Relaxed crystal structures

ZnGe5As2 (P-4m2), relaxed in HSE06:
{"group": "P-4m2", "cell": {"a": 4.012, "c": 11.381}, "sites": [["Zn", "1a", 0, 0, 0], ["As", "2g", 0, 0.5, 0.1231], ["Ge", "2f", 0.5, 0.5, 0.2507], ["Ge", "2g", 0, 0.5, 0.625], ["Ge", "1d", 0, 0, 0.5]]}

ZnSi5As2 (P-4m2), relaxed in HSE06:
{"group": "P-4m2", "cell": {"a": 3.875, "c": 11.13}, "sites": [["Zn", "1a", 0, 0, 0], ["As", "2g", 0, 0.5, 0.132], ["Si", "2f", 0.5, 0.5, 0.2581], ["Si", "2g", 0, 0.5, 0.6215], ["Si", "1d", 0, 0, 0.5]]}

Ru2ZnAs2 (P-4c2), relaxed in HSE06:
{"group": "P-4c2", "cell": {"a": 5.66, "c": 9.431}, "sites": [["Ru", "2b", 0.5, 0.5, 0.25], ["Ru", "2c", 0, 0, 0], ["Ru", "4i", 0, 0.5, 0.1053], ["Zn", "4e", 0.1677, 0.1677, 0.25], ["As", "8j", 0.3391, 0.2108, 0.5932]]}

MoZnAs2 (R3m), relaxed in HSE06:
{"group": "R3m", "cell": {"a": 3.406, "c": 21.725}, "sites": [["As", "3a", 0, 0, 0], ["As", "3a", 0, 0, 0.1469], ["Mo", "3a", 0, 0, 0.4051], ["Zn", "3a", 0, 0, 0.8898]]}

ZrZnAs2 (P3m1), relaxed in HSE06:
{"group": "P3m1", "cell": {"a": 3.918, "c": 6.588}, "sites": [["Zr", "1a", 0, 0, 0], ["As", "1b", "1/3", "2/3", 0.2519], ["Zn", "1c", "2/3", "1/3", 0.4141], ["As", "1c", "2/3", "1/3", 0.7787]]}

ZnGe3As2 (I-4m2), relaxed in HSE06:
{"group": "I-4m2", "cell": {"a": 4.009, "c": 17.088}, "sites": [["Zn", "2a", 0, 0, 0], ["As", "4f", 0, 0.5, 0.082], ["Ge", "4e", 0, 0, 0.6671], ["Ge", "2d", 0, 0.5, 0.75]]}

ZnGe5As2 (P-4m2), relaxed in HSE06:
{"group": "P-4m2", "cell": {"a": 4.009, "c": 22.787}, "sites": [["Ge", "1a", 0, 0, 0], ["As", "2g", 0, 0.5, 0.0636], ["Zn", "2f", 0.5, 0.5, 0.125], ["As", "2g", 0, 0.5, 0.8134], ["Ge", "2e", 0, 0, 0.2503], ["Ge", "2g", 0, 0.5, 0.3125], ["Ge", "2f", 0.5, 0.5, 0.3749], ["Ge", "2g", 0, 0.5, 0.5625], ["Ge", "1d", 0, 0, 0.5]]}

ZnGe5As2 (P-4m2), relaxed in r2SCANh:
{"group": "P-4m2", "cell": {"a": 3.994, "c": 11.315}, "sites": [["Zn", "1a", 0, 0, 0], ["As", "2g", 0, 0.5, 0.1222], ["Ge", "2f", 0.5, 0.5, 0.2504], ["Ge", "2g", 0, 0.5, 0.6252], ["Ge", "1d", 0, 0, 0.5]]}
